Relaxed surfaces of AlZnFe2Co4 (P4/mmm)

Miller indices refer to the conventional cell with roughly a = 4.0 Å, c = 5.7 Å. A slab's termination, or an adsorbate's site, needn't be the most stable one. Unless it was free, the lattice is the bulk crystal's, which may come from another functional.

A (100) slab (3 Al, 12 Co, 6 Fe and 3 Zn atoms, net moment 33.3 μB), relaxed in r2SCAN with the first 8 atoms held:
24
Lattice="4.0155 0 0 0 5.6411 0 0 0 24.1788" pbc="T T F"
Fe 2.008 0 11.086
Co 0 1.401 11.086
Zn 2.008 2.821 11.086
Co 0 4.24 11.086
Al 0 0 13.093
Co 2.008 1.401 13.093
Fe 0 2.821 13.093
Co 2.008 4.24 13.093
Zn 2.008 2.821 7.008
Co 0 1.411 7.078
Co 0 4.23 7.078
Fe 2.008 0 7.186
Al 0 0 9.092
Co 2.008 1.409 9.066
Fe 0 2.821 9.062
Co 2.008 4.232 9.066
Fe 2.008 0 15.115
Co 0 1.393 15.105
Zn 2.008 2.821 15.096
Co 0 4.249 15.105
Fe 0 2.821 16.991
Co 2.008 1.41 17.129
Co 2.008 4.231 17.129
Al 0 0 17.16

A (112) slab (6 Al, 24 Co, 12 Fe and 6 Zn atoms, net moment 67.1 μB), relaxed in r2SCAN:
48
Lattice="5.6788 0 0 0 8.0044 0 0 0 24.1584" pbc="T T F"
Zn 2.839 1.959 6.914
Al 2.839 5.97 7.01
Fe 0 1.972 7.149
Co 1.418 3.959 7.074
Co 4.261 3.959 7.074
Co 1.416 7.973 7.14
Co 4.263 7.973 7.14
Fe 0 5.95 7.165
Co 1.44 1.956 9.028
Co 4.239 1.956 9.028
Al 0 3.953 9.076
Fe 2.839 3.965 9.054
Co 1.425 5.956 9.052
Co 4.254 5.956 9.052
Fe 2.839 7.95 9.121
Zn 0 7.961 9.151
Fe 0 1.96 11.06
Al 2.839 1.958 11.058
Co 1.421 3.946 11.058
Co 4.258 3.946 11.058
Fe 0 5.947 11.087
Zn 2.839 5.953 11.086
Co 1.42 7.965 11.11
Co 4.259 7.965 11.11
Co 1.419 1.947 13.048
Co 4.26 1.947 13.048
Zn 0 3.959 13.073
Fe 2.839 3.965 13.072
Co 1.419 5.966 13.1
Co 4.26 5.966 13.1
Al 0 7.954 13.101
Fe 2.839 7.952 13.098
Fe 0 1.962 15.037
Zn 2.839 1.951 15.007
Co 1.415 3.956 15.106
Co 4.264 3.956 15.106
Fe 0 5.947 15.104
Al 2.839 5.959 15.082
Co 1.399 7.956 15.131
Co 4.28 7.956 15.131
Co 1.423 1.939 17.018
Co 4.255 1.939 17.018
Fe 2.839 3.962 16.993
Fe 2.839 7.941 17.009
Al 0 3.942 17.148
Co 1.422 5.953 17.085
Co 4.257 5.953 17.085
Zn 0 7.953 17.244

A (001) slab (2 Al, 8 Co, 4 Fe and 2 Zn atoms, net moment 23.4 μB), relaxed in r2SCAN with the first 8 atoms held:
16
Lattice="4.0155 0 0 0 4.0155 0 0 0 24.0027" pbc="T T F"
Co 2.008 0 9.872
Co 0 2.008 9.872
Fe 0 0 11.292
Zn 2.008 2.008 11.292
Co 2.008 0 12.711
Co 0 2.008 12.711
Al 0 0 14.112
Fe 2.008 2.008 14.112
Co 2.008 0 6.942
Co 0 2.008 6.942
Al 0 0 8.444
Fe 2.008 2.008 8.506
Co 2.008 0 15.59
Co 0 2.008 15.59
Fe 0 0 16.848
Zn 2.008 2.008 16.996

A (113) slab (7 Al, 28 Co, 14 Fe and 7 Zn atoms, net moment 80.2 μB), relaxed in r2SCAN with the first 20 atoms held:
56
Lattice="5.6788 0 0 2.8394 10.2168 0 0 0 24.7147" pbc="T T F"
Al 2.839 8.597 10.59
Fe 5.679 8.597 10.59
Co 1.42 0.337 10.974
Co 4.259 0.337 10.974
Fe 2.839 2.305 11.374
Zn 5.679 2.305 11.374
Co 1.42 4.272 11.773
Co 4.259 4.272 11.773
Fe 2.839 6.229 12.158
Al 5.679 6.229 12.158
Co 4.259 8.187 12.542
Co 7.099 8.187 12.542
Fe 2.839 10.154 12.941
Zn 5.679 10.154 12.941
Co 1.42 1.905 13.341
Co 4.259 1.905 13.341
Al 2.839 3.862 13.725
Fe 5.679 3.862 13.725
Co 4.259 5.819 14.11
Co 7.099 5.819 14.11
Co 1.46 0.847 7.155
Co 4.219 0.848 7.155
Al 5.679 2.974 7.374
Fe 2.84 3.017 7.529
Co 1.4 4.999 7.841
Co 4.28 5 7.841
Zn 5.679 7.054 8.117
Fe 2.84 6.972 8.296
Co 4.244 9.048 8.512
Co 7.114 9.048 8.511
Al 2.84 0.731 9.113
Fe 5.679 0.749 9.087
Co 1.419 2.691 9.38
Co 4.26 2.69 9.38
Fe 5.679 4.646 9.818
Zn 2.84 4.657 9.826
Co 4.276 6.635 10.151
Co 7.081 6.636 10.152
Zn 2.839 7.792 14.508
Fe 5.679 7.789 14.527
Co 4.257 9.766 14.918
Co 7.1 9.766 14.919
Fe 2.839 1.495 15.275
Al 5.679 1.511 15.263
Co 1.415 3.482 15.705
Co 4.263 3.483 15.705
Fe 2.839 5.456 15.997
Zn 5.679 5.425 16.167
Co 4.265 7.409 16.494
Co 7.092 7.408 16.495
Fe 2.839 9.386 16.77
Al 5.679 9.391 16.897
Co 1.42 1.167 17.231
Co 4.258 1.167 17.231
Fe 5.678 3.032 17.532
Zn 2.839 3.143 17.643

A (111) slab (10 Al, 40 Co, 20 Fe and 10 Zn atoms, net moment 113.4 μB), relaxed in r2SCAN:
80
Lattice="5.6788 0 0 0 12.6308 0 0 0 26.8212" pbc="T T F"
Zn 2.839 2.599 7.087
Fe 0 2.467 7.219
Co 1.453 0.644 7.706
Co 4.226 0.644 7.706
Co 1.38 7.221 7.762
Co 4.299 7.221 7.762
Al 0 5.115 8.272
Al 2.839 11.28 8.288
Fe 2.839 5.125 8.42
Fe 0 11.368 8.391
Co 1.414 3.205 8.945
Co 4.265 3.205 8.945
Co 1.38 9.354 8.876
Co 4.299 9.354 8.876
Fe 2.839 1.241 9.614
Zn 0 1.26 9.62
Fe 0 7.522 9.718
Zn 2.839 7.55 9.689
Co 1.42 5.64 10.25
Co 4.259 5.64 10.25
Co 1.418 11.947 10.191
Co 4.261 11.947 10.191
Al 0 10.047 10.835
Fe 2.839 10.048 10.822
Al 2.839 3.746 10.898
Fe 0 3.771 10.898
Co 1.419 1.872 11.513
Co 4.26 1.872 11.513
Co 1.415 8.183 11.544
Co 4.264 8.183 11.544
Fe 0 12.588 12.122
Zn 2.839 12.592 12.113
Zn 0 6.276 12.186
Fe 2.839 6.279 12.182
Co 1.425 10.683 12.726
Co 4.254 10.683 12.726
Co 1.422 4.375 12.795
Co 4.257 4.375 12.795
Al 0 2.486 13.411
Fe 2.839 2.486 13.411
Fe 0 8.801 13.411
Al 2.839 8.801 13.411
Co 1.422 0.596 14.026
Co 4.257 0.596 14.026
Co 1.425 6.919 14.095
Co 4.254 6.919 14.095
Zn 0 11.326 14.635
Fe 2.839 11.323 14.64
Fe 0 5.014 14.699
Zn 2.839 5.01 14.709
Co 1.419 3.099 15.308
Co 4.26 3.099 15.308
Co 1.415 9.419 15.277
Co 4.264 9.419 15.277
Fe 0 1.201 15.923
Al 2.839 1.226 15.924
Al 0 7.555 15.987
Fe 2.839 7.554 15.999
Co 1.418 5.655 16.63
Co 4.261 5.655 16.63
Co 1.42 11.962 16.572
Co 4.259 11.962 16.572
Fe 0 10.08 17.104
Zn 2.839 10.052 17.132
Zn 0 3.711 17.201
Fe 2.839 3.731 17.207
Co 1.414 1.767 17.876
Co 4.265 1.767 17.876
Co 1.38 8.248 17.945
Co 4.299 8.248 17.945
Fe 0 6.234 18.43
Fe 2.839 12.477 18.401
Al 2.839 6.322 18.533
Al 0 12.487 18.55
Co 1.453 4.327 19.116
Co 4.226 4.327 19.116
Co 1.38 10.381 19.059
Co 4.299 10.381 19.059
Fe 0 2.504 19.602
Zn 2.839 2.372 19.735
